Relaxed surfaces of ScCsSe2 (R3m)

Miller indices refer to the conventional cell with roughly a = 4.0 Å, c = 24.9 Å. A slab's termination, or an adsorbate's site, needn't be the most stable one. Unless it was free, the lattice is the bulk crystal's, which may come from another functional.

A (01-15) slab (5 Cs, 5 Sc and 10 Se atoms), relaxed in r2SCAN with the first 4 atoms held:
20
Lattice="4.0335 0 0 2.0167 10.1617 0 0 0 28.399" pbc="T T F"
Cs 2.017 9.598 13.916
Se 2.017 6.025 14.259
Sc 4.033 4.15 14.369
Se 2.017 2.28 14.483
Cs 4.033 3.66 7.987
Se 2.017 9.989 8.539
Se 2.017 6.374 8.725
Sc 4.033 8.249 8.963
Cs 2.017 1.457 11.05
Se 4.033 4.272 11.548
Sc 2.017 6.092 11.539
Se 4.033 7.991 11.534
Cs 4.033 7.545 16.871
Se 4.033 4.065 17.142
Se 4.033 0.303 17.188
Sc 2.017 2.218 17.266
Sc 4.033 0.08 19.772
Se 2.017 1.931 19.943
Cs 2.017 5.467 20.243
Se 4.033 8.494 20.227

A (11-20) slab (7 Cs, 7 Sc and 14 Se atoms), relaxed in r2SCAN:
28
Lattice="6.9862 0 0 2.3287 8.3286 0 0 0 28.4804" pbc="T T F"
Cs 6.868 4.565 7.36
Se 4.441 7.061 8.035
Se 4.95 1.388 8.118
Sc 0.031 0.046 8.763
Cs 3.611 4.173 9.903
Sc 5.841 8.304 10.069
Se 8.075 6.705 10.252
Se 1.279 1.545 10.392
Se 4.651 1.365 12.215
Cs 6.904 4.127 12.207
Se 4.634 6.807 12.179
Sc 2.318 8.242 12.334
Se 1.149 1.4 14.24
Cs 3.477 4.117 14.24
Se 8.127 6.753 14.24
Sc 5.8 8.236 14.24
Sc 2.318 8.242 16.146
Se 4.651 1.365 16.266
Cs 6.904 4.127 16.273
Se 4.634 6.807 16.301
Se 1.279 1.545 18.089
Se 8.075 6.705 18.229
Sc 5.841 8.304 18.411
Cs 3.611 4.173 18.577
Sc 0.031 0.046 19.718
Se 4.95 1.388 20.362
Se 4.441 7.061 20.446
Cs 6.868 4.565 21.12

A (01-12) slab (10 Cs, 10 Sc and 20 Se atoms), relaxed in r2SCAN with the first 20 atoms held:
40
Lattice="8.067 0 0 0 8.648 0 0 0 33.2003" pbc="T T F"
Se 2.017 8.49 13.061
Se 6.05 8.49 13.061
Sc 0 6.757 13.786
Sc 4.033 6.757 13.786
Se 2.017 5.031 14.512
Se 6.05 5.031 14.512
Cs 0 2.16 14.918
Cs 4.033 2.16 14.918
Se 0 7.549 16.425
Se 4.033 7.549 16.425
Sc 2.017 5.817 17.15
Sc 6.05 5.817 17.15
Se 0 4.09 17.876
Se 4.033 4.09 17.876
Cs 2.017 1.219 18.282
Cs 6.05 1.219 18.282
Se 2.017 6.609 19.789
Se 6.05 6.609 19.789
Sc 0 4.876 20.514
Sc 4.033 4.876 20.514
Cs 6.05 1.55 7.076
Se 4.038 0.511 9.49
Se 8.063 0.511 9.49
Sc 2.017 7.725 10.612
Sc 6.05 7.722 10.628
Cs 2.017 3.104 11.123
Se 0.001 5.961 11.067
Se 4.032 5.961 11.067
Cs 6.05 3.131 11.345
Se 2.017 3.091 21.116
Se 6.05 3.069 21.092
Cs 0.044 0.196 21.952
Cs 3.99 0.196 21.951
Se 4.047 5.608 23.127
Se 8.053 5.608 23.127
Sc 2.017 3.791 23.64
Sc 6.05 3.778 23.605
Se 4.045 2.398 24.674
Se 8.056 2.398 24.674
Cs 6.05 8.304 25.713

A (01-18) slab (14 Cs, 14 Sc and 28 Se atoms), relaxed in r2SCAN with the first 26 atoms held:
56
Lattice="8.067 0 0 0 12.4953 0 0 0 32.6779" pbc="T T F"
Cs 0 10.084 12.847
Cs 4.033 10.084 12.847
Se 2.017 0.227 14.05
Se 6.05 0.227 14.05
Sc 0 2.073 14.368
Sc 4.033 2.073 14.368
Se 2.017 3.923 14.69
Se 6.05 3.923 14.69
Cs 2.017 7.48 15.175
Cs 6.05 7.48 15.175
Se 0 10.118 16.378
Se 4.033 10.118 16.378
Sc 2.017 11.964 16.696
Sc 6.05 11.964 16.696
Se 0 1.319 17.018
Se 4.033 1.319 17.018
Cs 0 4.876 17.503
Cs 4.033 4.876 17.503
Se 2.017 7.514 18.707
Se 6.05 7.514 18.707
Sc 0 9.36 19.024
Sc 4.033 9.36 19.024
Se 2.017 11.21 19.347
Se 6.05 11.21 19.347
Cs 2.017 2.272 19.831
Cs 6.05 2.272 19.831
Cs 0 3.443 7.983
Se 2.039 5.57 9.444
Se 6.028 5.57 9.444
Se 2.014 9.114 10.047
Se 6.053 9.114 10.047
Sc 0 7.299 10.092
Sc 4.034 7.306 10.071
Cs 2.049 0.26 10.503
Cs 6.018 0.26 10.503
Se 0 2.802 11.604
Se 4.033 2.805 11.669
Sc 2.031 4.607 12.033
Sc 6.036 4.607 12.033
Se 0 6.432 12.525
Se 4.034 6.446 12.514
Se 0 4.974 20.865
Se 4.033 4.962 20.874
Sc 2.033 6.837 21.38
Sc 6.032 6.837 21.379
Se 0 8.624 21.697
Se 4.033 8.613 21.666
Cs 0.001 12.062 22.371
Cs 4.033 11.976 22.536
Se 2.018 2.329 23.348
Se 6.049 2.33 23.348
Sc -0.001 4.137 23.302
Sc 4.033 4.129 23.319
Se 2.029 5.874 23.932
Se 6.036 5.873 23.931
Cs 8.061 8.219 25.212
